Relaxed structures from a DFT study of the N vacancy at the threading screw (c-type) dislocation in GaN (P63mc)

They can include metastable forms and reference structures, such as a clean host or a free molecule. Learned potentials proposed many of the starting structures, and made any amorphous part.

The defect in the dipole's cell (Ga336N335, charge +1), relaxed in r2SCAN:
671
Lattice="17.5781 -19.2567 2.5678 20.6375 19.2567 -2.5087 0 0 10.3674" pbc="T T T"
N 16.976 10.52 -1.317
N 23.313 10.565 -1.319
N 15.409 13.259 -1.339
N 24.898 13.33 -1.304
N 20.143 10.549 -1.24
N 18.558 13.303 -1.165
N 21.727 13.323 -1.159
N 23.3 16.093 -0.992
Ga 13.75 8.687 -0.891
Ga 26.522 8.735 -0.928
N 20.132 16.078 -0.933
Ga 15.361 11.421 -0.758
Ga 24.927 11.479 -0.751
Ga 24.915 6.004 -0.729
Ga 16.946 8.691 -0.669
Ga 23.328 8.733 -0.69
Ga 15.344 5.945 -0.65
Ga 20.137 8.715 -0.601
Ga 18.543 11.451 -0.601
Ga 21.734 11.471 -0.6
Ga 18.541 5.96 -0.512
Ga 21.731 5.979 -0.535
Ga 16.954 14.188 -0.527
Ga 23.326 14.222 -0.513
Ga 23.323 3.248 -0.38
Ga 20.137 14.209 -0.445
N 4.255 3.242 -0.252
Ga 16.951 3.212 -0.329
Ga 20.141 3.226 -0.291
Ga 18.541 16.951 -0.216
Ga 21.716 16.964 -0.219
Ga 12.198 0.461 0.017
Ga 15.383 0.466 -0.012
Ga 18.566 0.471 -0.002
Ga 21.744 0.488 -0.001
N 32.852 3.25 -0.033
N 7.5 3.23 0.061
N 9.268 0.388 0.231
Ga 2.64 2.289 0.23
Ga 23.387 -2.264 0.404
Ga 5.832 2.286 0.353
Ga 34.483 2.28 0.375
N 31.242 5.983 0.418
Ga 13.824 -2.284 0.474
N 29.633 3.261 0.536
N 9.054 5.949 0.514
N 28.275 -3.219 0.619
Ga 31.312 2.31 0.632
Ga 26.613 -2.248 0.683
N 10.62 8.7 0.722
N 29.657 8.736 0.693
Ga 24.984 -5.024 0.816
N 8.95 -3.145 0.763
N 10.743 3.213 0.813
Ga 32.887 5.041 0.81
N 29.799 -5.973 0.887
N 7.431 -5.923 0.899
Ga 12.243 -5.023 0.893
Ga 10.634 -2.243 0.928
Ga 9.054 2.384 0.875
Ga 7.395 5.029 0.88
N 28.063 5.976 0.855
N 12.222 5.943 0.985
N 26.483 8.736 1.028
Ga 10.651 -7.768 1.115
Ga 26.562 -7.799 1.118
N 13.792 8.694 1.065
N 31.481 -3.282 1.245
N 26.471 3.212 1.239
Ga 29.721 5.06 1.241
N 24.896 5.966 1.227
Ga 8.984 7.772 1.169
N 15.39 11.433 1.196
N 24.897 11.499 1.205
Ga 28.143 -5.053 1.272
Ga 9.063 -4.983 1.346
N 5.817 -3.163 1.306
N 15.372 5.92 1.307
N 16.964 8.685 1.285
N 23.31 8.726 1.264
N 13.8 3.137 1.44
Ga 10.583 5.021 1.401
N 18.551 5.933 1.442
N 21.729 5.947 1.42
N 20.137 8.707 1.352
N 18.551 11.463 1.353
N 21.723 11.483 1.354
N 16.969 14.219 1.427
N 23.306 14.254 1.442
Ga 7.478 -7.767 1.471
Ga 29.74 -7.814 1.498
Ga 28.115 7.813 1.492
N 20.134 14.237 1.509
N 34.554 -3.196 1.568
Ga 28.14 2.307 1.574
N 16.97 3.166 1.628
N 23.327 3.177 1.576
Ga 12.163 7.781 1.559
Ga 29.831 -2.469 1.717
N 7.166 -0.369 1.657
N 20.149 3.18 1.665
Ga 26.531 5.083 1.744
Ga 13.756 10.528 1.687
Ga 26.523 10.57 1.687
N 18.533 16.99 1.739
N 21.708 17.002 1.736
Ga 31.371 -5.115 1.774
Ga 5.878 -5.029 1.771
N 29.958 -0.545 1.847
N 4.173 -0.389 1.803
Ga 24.929 7.82 1.81
Ga 7.399 -2.251 1.88
N 1.043 -0.411 1.856
N 33.027 -0.434 1.886
N 36.117 -0.42 1.932
N 15.409 0.395 1.944
N 24.939 0.388 1.92
Ga 13.751 5.025 1.876
Ga 15.347 7.779 1.855
Ga 16.954 10.521 1.917
Ga 23.334 10.564 1.912
Ga 15.371 13.244 1.9
Ga 24.929 13.321 1.925
N 12.25 0.292 1.972
N 18.577 0.42 1.954
N 21.744 0.43 1.956
Ga 23.338 5.064 2.043
Ga 18.545 7.79 1.999
Ga 21.739 7.807 1.983
Ga 20.142 10.547 1.991
Ga 12.226 2.22 2.054
Ga 16.948 5.041 2.098
Ga 20.142 5.054 2.149
Ga 18.544 13.285 2.067
Ga 21.734 13.304 2.072
N 18.62 -16.019 2.246
Ga 4.255 -2.278 2.184
Ga 32.948 -2.335 2.224
Ga 24.935 2.317 2.215
N 2.626 2.353 2.187
Ga 23.322 16.059 2.236
N 15.416 -16.019 2.295
N 17.013 -2.337 2.274
N 20.2 -2.327 2.264
Ga 8.807 0.343 2.307
Ga 15.376 2.288 2.316
N 34.461 2.33 2.337
N 5.81 2.382 2.302
Ga 20.125 16.043 2.296
N 13.835 -2.361 2.425
N 23.396 -2.328 2.366
Ga 18.556 2.302 2.39
Ga 21.739 2.318 2.378
N 17.009 -13.285 2.491
N 20.217 -13.284 2.509
N 18.611 -5.072 2.485
N 21.807 -5.068 2.549
N 13.803 -13.279 2.624
N 18.611 -10.548 2.601
N 17.011 -7.813 2.622
N 20.212 -7.809 2.622
N 15.417 -5.081 2.575
Ga 31.492 0.441 2.636
Ga 2.615 0.464 2.59
Ga 5.723 0.475 2.582
N 31.263 2.339 2.589
N 23.428 -13.29 2.697
N 15.407 -10.549 2.666
N 21.816 -10.549 2.69
N 26.606 -2.376 2.653
Ga 13.841 -0.46 2.748
Ga 16.993 -0.454 2.695
Ga 20.151 -0.447 2.699
Ga 23.279 -0.437 2.73
Ga 34.552 0.435 2.71
Ga 37.686 0.454 2.673
Ga 17.029 -16.97 2.799
N 13.813 -7.814 2.777
N 23.41 -7.811 2.775
N 12.231 -5.091 2.845
N 24.999 -5.083 2.772
N 8.967 2.271 2.83
N 7.424 5.062 2.833
N 32.848 5.06 2.767
N 25.016 -10.555 2.934
N 12.204 -10.532 2.878
N 10.678 -2.421 2.888
Ga 18.603 -3.205 2.978
Ga 21.775 -3.201 3.029
Ga 26.157 -0.609 2.966
Ga 4.208 3.214 2.976
Ga 15.426 -14.22 3.108
Ga 18.612 -14.22 3.054
Ga 21.796 -14.221 3.148
N 10.609 -7.77 3.073
N 26.598 -7.811 3.075
Ga 15.437 -3.212 3.06
Ga 10.717 -0.536 3.102
N 9.032 7.769 3.127
Ga 17.017 -11.47 3.226
Ga 20.201 -11.468 3.24
Ga 17.022 -5.964 3.199
Ga 20.198 -5.958 3.189
N 28.178 -5.087 3.228
Ga 24.94 -3.235 3.231
Ga 32.883 3.18 3.197
N 29.64 4.994 3.197
Ga 15.429 -8.72 3.328
Ga 18.61 -8.715 3.254
Ga 21.79 -8.716 3.334
Ga 23.37 -5.965 3.337
N 9.008 -4.99 3.307
Ga 7.38 3.179 3.274
Ga 13.832 -11.463 3.362
Ga 23.383 -11.473 3.413
N 7.432 -7.752 3.429
Ga 13.85 -5.975 3.37
Ga 12.299 -3.242 3.354
N 10.627 4.972 3.363
N 28.07 7.782 3.449
Ga 12.239 -8.701 3.546
N 29.782 -7.806 3.454
N 27.971 2.137 3.533
N 12.203 7.755 3.517
Ga 10.655 -11.455 3.639
Ga 24.968 -8.725 3.566
N 29.868 -2.595 3.619
Ga 31.29 5.93 3.646
N 13.784 10.536 3.643
N 26.488 10.56 3.643
Ga 26.541 -5.983 3.671
Ga 10.653 -5.933 3.707
N 31.409 -5.103 3.729
N 5.843 -4.978 3.729
Ga 29.659 3.131 3.72
N 26.469 5.02 3.695
Ga 8.979 5.924 3.738
N 7.428 -2.17 3.839
N 13.795 4.987 3.833
N 15.374 7.767 3.811
N 24.898 7.796 3.764
Ga 9.063 -8.691 3.87
Ga 28.147 -8.726 3.91
Ga 28.147 -3.29 3.857
Ga 29.72 -0.734 3.937
N 21.724 7.796 3.936
Ga 29.702 8.714 3.919
N 16.959 10.543 3.87
N 20.135 10.556 3.945
N 23.312 10.562 3.865
N 15.359 13.321 3.854
N 24.894 13.328 3.88
Ga 9.078 -3.165 3.969
N 12.241 2.176 3.999
Ga 10.565 3.136 4.004
N 23.304 5.037 3.996
N 18.55 7.783 3.952
Ga 10.571 8.697 3.95
N 18.535 13.322 4.022
N 21.718 13.326 4.026
Ga 29.742 -5.987 4.109
Ga 7.477 -5.928 4.127
N 4.252 -2.231 4.14
N 16.965 5.014 4.052
N 20.138 5.029 4.102
Ga 28.118 5.953 4.085
N 32.943 -2.295 4.18
N 24.86 2.26 4.167
Ga 12.153 5.93 4.212
N 23.289 16.094 4.193
N 15.381 2.247 4.269
N 18.555 2.265 4.344
N 21.722 2.275 4.33
Ga 13.748 8.699 4.292
Ga 26.525 8.723 4.256
N 20.106 16.088 4.252
Ga 26.518 3.214 4.422
Ga 15.34 11.459 4.424
Ga 24.926 11.476 4.433
Ga 31.36 -3.324 4.537
Ga 5.895 -3.174 4.532
N 2.643 0.503 4.543
N 5.849 0.537 4.514
Ga 15.342 5.95 4.533
Ga 24.925 5.98 4.455
Ga 16.939 8.706 4.514
Ga 23.331 8.727 4.493
N 16.971 -0.492 4.65
N 31.259 0.362 4.619
N 37.666 0.489 4.628
Ga 21.731 5.981 4.648
Ga 20.134 8.72 4.582
Ga 18.534 11.464 4.583
Ga 21.731 11.472 4.584
N 13.774 -0.51 4.704
N 20.145 -0.484 4.652
N 23.291 -0.477 4.682
N 34.472 0.467 4.666
Ga 13.74 3.199 4.663
Ga 18.538 5.966 4.671
Ga 16.928 14.219 4.656
Ga 20.125 14.216 4.738
Ga 23.321 14.223 4.671
N 17.016 -16.917 4.756
Ga 34.515 -3.233 4.792
N 26.33 -0.489 4.818
Ga 27.999 0.448 4.775
Ga 23.321 3.251 4.797
N 18.594 -3.229 4.932
Ga 7.507 -0.402 4.897
N 4.251 3.243 4.933
Ga 16.948 3.215 4.855
Ga 20.135 3.23 4.893
N 18.608 -14.173 5.009
N 15.39 -3.234 5.016
N 21.795 -3.225 4.984
Ga 4.259 -0.448 5.038
Ga 18.509 16.963 4.97
Ga 21.702 16.967 4.965
N 15.408 -14.181 5.063
N 21.805 -14.164 5.102
N 20.21 -5.966 5.144
Ga 1.056 -0.46 5.087
Ga 32.858 -0.509 5.128
N 10.465 -0.407 5.083
N 17.007 -11.442 5.18
N 20.21 -11.437 5.193
N 18.609 -8.704 5.208
N 17.003 -5.97 5.153
N 24.994 -3.231 5.186
Ga 36.08 -0.477 5.167
Ga 12.195 0.461 5.201
Ga 15.377 0.467 5.173
Ga 18.553 0.473 5.185
Ga 21.708 0.49 5.195
Ga 24.812 0.554 5.215
N 7.498 3.232 5.245
N 32.789 3.189 5.158
N 13.803 -11.449 5.317
N 15.403 -8.708 5.282
N 21.814 -8.705 5.288
N 13.794 -5.965 5.326
N 23.414 -5.967 5.294
N 12.165 -3.208 5.317
N 23.413 -11.447 5.368
N 9.265 0.388 5.415
Ga 2.634 2.29 5.414
Ga 15.428 -16.057 5.522
Ga 18.61 -16.047 5.476
N 12.197 -8.706 5.502
N 25.017 -8.715 5.523
Ga 16.999 -2.286 5.504
Ga 20.179 -2.281 5.494
Ga 5.83 2.287 5.537
N 10.606 -11.474 5.596
N 26.616 -5.95 5.63
Ga 23.357 -2.267 5.59
Ga 34.452 2.258 5.556
N 31.225 5.956 5.601
Ga 17.014 -13.302 5.721
Ga 20.197 -13.296 5.739
N 10.589 -5.937 5.667
Ga 18.604 -5.039 5.716
Ga 13.821 -2.285 5.658
N 29.551 3.181 5.685
N 9.054 5.954 5.698
Ga 18.606 -10.546 5.832
N 9.019 -8.703 5.826
Ga 15.421 -5.041 5.806
Ga 21.787 -5.035 5.78
N 28.218 -3.146 5.799
Ga 31.234 2.2 5.788
Ga 13.831 -13.308 5.854
Ga 23.379 -13.302 5.924
Ga 15.421 -10.551 5.897
Ga 21.792 -10.546 5.921
N 28.195 -8.724 5.867
Ga 17.015 -7.795 5.854
Ga 20.2 -7.792 5.853
N 8.947 -3.147 5.948
Ga 26.519 -2.279 5.899
N 10.621 8.713 5.906
N 29.654 8.728 5.875
Ga 13.83 -7.794 6.008
Ga 23.385 -7.794 6.007
Ga 24.964 -5.032 6.017
N 10.742 3.215 5.997
Ga 32.864 5.006 5.993
N 28.06 5.962 6.038
Ga 12.236 -10.55 6.106
N 7.428 -5.927 6.084
N 29.773 -5.943 6.066
Ga 12.24 -5.025 6.077
Ga 10.632 -2.245 6.112
Ga 9.052 2.385 6.059
Ga 7.395 5.032 6.063
Ga 24.978 -10.556 6.164
N 12.222 5.948 6.168
N 13.791 8.704 6.248
N 26.484 8.731 6.211
Ga 10.648 -7.773 6.3
Ga 26.565 -7.785 6.307
N 26.467 3.184 6.384
Ga 29.707 5.011 6.401
N 24.893 5.963 6.407
Ga 8.987 7.779 6.353
N 23.31 8.724 6.446
N 15.384 11.457 6.376
N 24.898 11.496 6.388
Ga 9.061 -4.986 6.53
Ga 28.145 -4.984 6.46
N 5.812 -3.164 6.49
N 31.295 -3.118 6.493
N 15.371 5.923 6.49
N 16.961 8.693 6.467
N 20.135 8.71 6.535
N 18.55 11.469 6.536
N 21.723 11.482 6.537
N 13.8 3.139 6.624
Ga 10.583 5.023 6.584
N 18.549 5.936 6.625
N 21.725 5.951 6.603
N 16.972 14.235 6.609
N 23.309 14.253 6.625
Ga 7.477 -7.772 6.655
Ga 29.733 -7.789 6.681
Ga 12.163 7.786 6.742
Ga 28.116 7.802 6.675
N 20.137 14.238 6.691
N 34.492 -3.156 6.75
N 7.162 -0.371 6.841
N 28.186 0.393 6.792
Ga 28.113 2.338 6.848
N 16.97 3.167 6.811
N 20.149 3.181 6.849
N 23.323 3.189 6.756
Ga 26.524 5.062 6.902
Ga 13.757 10.537 6.869
Ga 26.524 10.566 6.87
N 18.556 16.999 6.922
N 21.718 17.003 6.918
Ga 5.876 -5.031 6.955
Ga 31.306 -5.026 6.952
Ga 29.703 -2.096 6.952
N 1.017 -0.408 7.041
N 4.162 -0.39 6.987
Ga 15.346 7.783 7.039
Ga 24.929 7.817 6.991
Ga 7.395 -2.253 7.064
N 36.045 -0.407 7.122
N 32.79 -0.347 7.106
N 15.41 0.395 7.128
N 18.581 0.419 7.14
N 21.759 0.427 7.15
Ga 13.75 5.027 7.059
Ga 16.95 10.53 7.098
Ga 23.334 10.563 7.094
Ga 15.368 13.269 7.077
Ga 24.931 13.319 7.107
N 12.249 0.292 7.156
N 24.931 0.436 7.154
Ga 12.227 2.22 7.237
Ga 23.333 5.07 7.227
Ga 18.543 7.793 7.182
Ga 21.737 7.809 7.167
Ga 20.14 10.549 7.174
Ga 18.546 13.288 7.249
N 29.383 -0.205 7.303
Ga 16.947 5.042 7.281
Ga 20.141 5.055 7.332
Ga 21.736 13.303 7.254
N 18.61 -16.023 7.431
Ga 4.248 -2.279 7.367
N 20.204 -2.326 7.449
Ga 32.889 -2.262 7.409
Ga 24.931 2.344 7.416
N 2.619 2.352 7.37
Ga 23.328 16.057 7.419
N 15.392 -16.034 7.479
N 17.014 -2.338 7.458
N 23.405 -2.317 7.546
Ga 8.804 0.341 7.49
Ga 15.377 2.288 7.5
N 5.806 2.381 7.485
N 34.432 2.352 7.512
Ga 20.138 16.043 7.479
N 13.835 -2.362 7.609
Ga 18.557 2.302 7.574
Ga 21.742 2.316 7.559
N 17 -13.292 7.675
N 20.214 -13.283 7.693
N 18.612 -5.073 7.669
N 21.813 -5.061 7.734
N 13.784 -13.302 7.81
N 18.609 -10.55 7.786
N 17.01 -7.816 7.807
N 20.214 -7.807 7.806
N 15.417 -5.082 7.759
Ga 2.6 0.463 7.772
Ga 5.717 0.474 7.765
N 31.193 2.414 7.779
N 23.429 -13.285 7.882
N 15.401 -10.557 7.851
N 21.818 -10.543 7.875
N 26.623 -2.296 7.859
Ga 13.841 -0.461 7.931
Ga 16.997 -0.454 7.879
Ga 20.166 -0.446 7.883
Ga 23.34 -0.429 7.919
Ga 26.555 -0.391 7.884
Ga 34.448 0.456 7.871
Ga 37.649 0.456 7.853
N 32.843 5.076 7.947
Ga 17.015 -16.974 7.983
N 13.811 -7.819 7.961
N 23.418 -7.794 7.962
N 12.23 -5.093 8.029
N 25.014 -5.032 7.973
Ga 31.191 0.512 7.955
N 8.965 2.269 8.013
N 7.423 5.06 8.016
N 12.197 -10.543 8.061
N 25.021 -10.541 8.12
N 10.678 -2.422 8.071
Ga 18.608 -14.221 8.238
Ga 15.438 -3.213 8.244
Ga 18.607 -3.204 8.162
Ga 21.792 -3.191 8.21
Ga 4.204 3.212 8.159
Ga 15.415 -14.23 8.293
Ga 21.795 -14.219 8.332
N 10.608 -7.774 8.256
N 26.612 -7.772 8.263
Ga 10.716 -0.536 8.285
N 9.031 7.766 8.31
Ga 17.014 -11.474 8.41
Ga 20.202 -11.466 8.424
Ga 18.611 -8.716 8.438
Ga 17.023 -5.965 8.382
Ga 20.204 -5.955 8.373
N 28.228 -4.991 8.421
Ga 24.994 -3.154 8.422
Ga 32.859 3.194 8.371
N 29.641 5.066 8.364
Ga 13.824 -11.477 8.545
Ga 15.427 -8.725 8.511
Ga 21.797 -8.708 8.518
Ga 23.389 -5.941 8.521
N 9.009 -4.992 8.49
Ga 12.3 -3.243 8.537
Ga 7.378 3.177 8.457
N 10.627 4.969 8.546
Ga 23.387 -11.466 8.597
N 7.432 -7.755 8.612
N 29.786 -7.78 8.638
Ga 13.85 -5.977 8.553
N 28.069 7.807 8.631
Ga 12.237 -8.708 8.728
Ga 24.98 -8.704 8.747
N 12.203 7.749 8.7
Ga 10.648 -11.471 8.82
Ga 26.574 -5.925 8.841
N 27.965 2.366 8.778
Ga 31.296 5.962 8.825
N 13.793 10.519 8.825
N 26.488 10.569 8.826
Ga 10.653 -5.936 8.891
N 5.844 -4.98 8.913
N 31.401 -5.038 8.897
Ga 29.677 3.248 8.945
N 26.455 5.071 8.862
Ga 8.979 5.921 8.921
N 24.893 7.812 8.945
Ga 28.271 -3.17 9.034
N 7.43 -2.172 9.022
N 29.944 -2.182 9.003
N 13.796 4.984 9.017
N 15.378 7.76 8.994
Ga 9.063 -8.696 9.052
Ga 28.152 -8.71 9.093
N 18.557 7.774 9.134
N 21.726 7.794 9.12
Ga 10.571 8.69 9.133
Ga 29.705 8.727 9.102
Ga 9.08 -3.166 9.152
N 12.243 2.175 9.183
Ga 10.565 3.134 9.188
N 16.967 5.01 9.235
N 23.306 5.038 9.182
Ga 29.756 -5.96 9.298
Ga 7.478 -5.931 9.31
N 4.257 -2.232 9.322
N 20.141 5.024 9.285
Ga 28.112 5.985 9.263
N 33.007 -2.235 9.356
N 24.882 2.287 9.37
Ga 12.153 5.926 9.396
N 15.383 2.246 9.453
N 18.56 2.263 9.528
N 21.731 2.274 9.513
Ga 26.484 3.314 9.647
Ga 31.409 -3.26 9.682
Ga 5.899 -3.176 9.714
N 2.654 0.504 9.723
N 5.854 0.537 9.697
N 16.98 -0.491 9.834
N 20.168 -0.482 9.837
N 34.541 0.512 9.82
N 37.692 0.498 9.805
Ga 13.742 3.197 9.847
N 17.001 -16.915 9.938
N 13.778 -0.51 9.887
N 23.348 -0.474 9.873
N 26.563 -0.396 9.885
N 31.422 0.557 9.897
Ga 34.542 -3.226 9.981
Ga 28.006 0.825 9.95
N 18.604 -3.226 10.116
Ga 7.511 -0.402 10.079
N 15.404 -14.18 10.247
N 18.605 -14.174 10.192
N 15.395 -3.233 10.2
N 21.817 -3.218 10.169
Ga 4.265 -0.449 10.22
N 21.803 -14.166 10.285
N 17.007 -5.967 10.336
N 20.216 -5.962 10.327
Ga 1.071 -0.46 10.268
Ga 29.946 -0.545 10.267
Ga 32.987 -0.48 10.305
Ga 36.116 -0.467 10.342
N 10.468 -0.407 10.266
Ga 24.931 0.508 10.301
N 17.007 -11.442 10.363
N 20.21 -11.437 10.377
N 18.612 -8.703 10.391
N 25.051 -3.189 10.385
N 13.804 -11.443 10.499
N 15.406 -8.705 10.465
N 21.818 -8.701 10.472
N 13.797 -5.962 10.509
N 23.426 -5.956 10.477
N 12.168 -3.206 10.5
N 23.412 -11.448 10.55
Ga 15.414 -16.057 10.705
Ga 18.602 -16.049 10.658
N 12.201 -8.698 10.684
N 25.016 -8.718 10.703
Ga 17.005 -2.285 10.686
Ga 20.193 -2.279 10.674
N 10.612 -11.45 10.776
N 26.622 -5.966 10.798
N 10.591 -5.933 10.85
Ga 17.012 -13.302 10.904
Ga 20.195 -13.296 10.921
Ga 18.608 -5.037 10.898
Ga 13.83 -13.303 11.034
Ga 18.607 -10.546 11.015
N 9.021 -8.694 11.008
N 28.197 -8.732 11.05
Ga 17.017 -7.793 11.037
Ga 20.203 -7.79 11.035
Ga 15.425 -5.039 10.989
Ga 21.795 -5.031 10.961
Ga 23.377 -13.304 11.107
Ga 15.423 -10.548 11.08
Ga 21.793 -10.545 11.103
Ga 13.833 -7.79 11.191
Ga 23.389 -7.79 11.187
Ga 24.977 -10.56 11.345
Ga 12.242 -10.539 11.288
